Relaxed crystal structures

Cu3Mg2SbO6 (R-3c), relaxed in HSE06:
{"group": "R-3c", "cell": {"a": 5.373, "c": 34.385}, "sites": [["Cu", "18e", 0.3454, 0, 0.25], ["Mg", "12c", 0, 0, 0.167], ["Sb", "6b", 0, 0, 0], ["O", "36f", 0.0005, 0.3176, 0.5297]]}

BaCu2O4 (P4/mnc), relaxed in HSE06:
{"group": "P4/mnc", "cell": {"a": 6.468, "c": 5.301}, "sites": [["Ba", "2a", 0, 0, 0], ["Cu", "4c", 0, 0.5, 0], ["O", "8g", 0.1341, 0.6341, 0.25]]}

BaCu2O4 (Cmmm), relaxed in HSE06:
{"group": "Cmmm", "cell": {"a": 5.324, "b": 7.17, "c": 5.777}, "sites": [["Ba", "2a", 0, 0, 0], ["Cu", "4j", 0, 0.2597, 0.5], ["O", "8m", 0.25, 0.25, 0.2889]]}

SrCu2O4 (Cmmm), relaxed in HSE06:
{"group": "Cmmm", "cell": {"a": 5.284, "b": 6.702, "c": 5.556}, "sites": [["Sr", "2a", 0, 0, 0], ["Cu", "4j", 0, 0.2631, 0.5], ["O", "8m", 0.25, 0.25, 0.2794]]}

RaCu2O4 (Cmmm), relaxed in HSE06:
{"group": "Cmmm", "cell": {"a": 5.339, "b": 7.426, "c": 5.885}, "sites": [["Ra", "2a", 0, 0, 0], ["Cu", "4j", 0, 0.2586, 0.5], ["O", "8m", 0.25, 0.25, 0.2931]]}

RbLaCu4O8 (Pban), relaxed in HSE06:
{"group": "Pban", "origin": 1, "cell": {"a": 5.286, "b": 6.643, "c": 11.877}, "sites": [["La", "2a", 0, 0, 0], ["Rb", "2d", 0, 0, 0.5], ["Cu", "8m", 0.0324, 0.2612, 0.2279], ["O", "8m", 0.2813, 0.2408, 0.1202], ["O", "8m", 0.2819, 0.2392, 0.3278]]}

BaCu2O4 (Fmmm), relaxed in HSE06:
{"group": "Fmmm", "cell": {"a": 5.319, "b": 7.158, "c": 11.601}, "sites": [["Ba", "4a", 0, 0, 0], ["Cu", "8c", 0, 0.25, 0.25], ["O", "16j", 0.25, 0.25, 0.1447]]}

BaCuAuO4 (C2/m), relaxed in r2SCAN:
{"group": "C2/m", "cell": {"a": 6.948, "b": 5.681, "c": 6.793, "beta": 120.17}, "sites": [["Ba", "2a", 0, 0, 0], ["Au", "2c", 0, 0, 0.5], ["Cu", "2d", 0, 0.5, 0.5], ["O", "8j", 0.3964, 0.2294, 0.2826]]}

BaSrCu4O8 (Cmmm), relaxed in HSE06:
{"group": "Cmmm", "cell": {"a": 5.3, "b": 11.359, "c": 6.949}, "sites": [["Ba", "2a", 0, 0, 0], ["Sr", "2c", 0.5, 0, 0.5], ["Cu", "8n", 0, 0.2493, 0.263], ["O", "16r", 0.2523, 0.1422, 0.2616]]}

BaCaCu4O8 (Cmmm), relaxed in r2SCAN:
{"group": "Cmmm", "cell": {"a": 5.297, "b": 11.068, "c": 6.772}, "sites": [["Ba", "2a", 0, 0, 0], ["Ca", "2c", 0.5, 0, 0.5], ["Cu", "8n", 0, 0.2483, 0.2757], ["O", "16r", 0.2552, 0.1383, 0.272]]}

RaSrCu4O8 (Cmmm), relaxed in HSE06:
{"group": "Cmmm", "cell": {"a": 5.307, "b": 11.432, "c": 7.11}, "sites": [["Ra", "2a", 0, 0, 0], ["Sr", "2c", 0.5, 0, 0.5], ["Cu", "8n", 0, 0.249, 0.2697], ["O", "16r", 0.2532, 0.1429, 0.2676]]}

RaSrCu4O8 (Pmmm), relaxed in HSE06:
{"group": "Pmmm", "cell": {"a": 5.311, "b": 7.124, "c": 5.693}, "sites": [["Ra", "1a", 0, 0, 0], ["Sr", "1f", 0.5, 0.5, 0], ["Cu", "2n", 0, 0.2802, 0.5], ["Cu", "2p", 0.5, 0.2591, 0.5], ["O", "8A", 0.2512, 0.2679, 0.2854]]}

RaSrCu4O8 (Cmmm), relaxed in HSE06:
{"group": "Cmmm", "cell": {"a": 5.314, "b": 7.011, "c": 11.491}, "sites": [["Ra", "2a", 0, 0, 0], ["Sr", "2d", 0, 0, 0.5], ["Cu", "8n", 0, 0.2606, 0.2606], ["O", "8m", 0.25, 0.25, 0.1544], ["O", "8m", 0.25, 0.25, 0.3671]]}
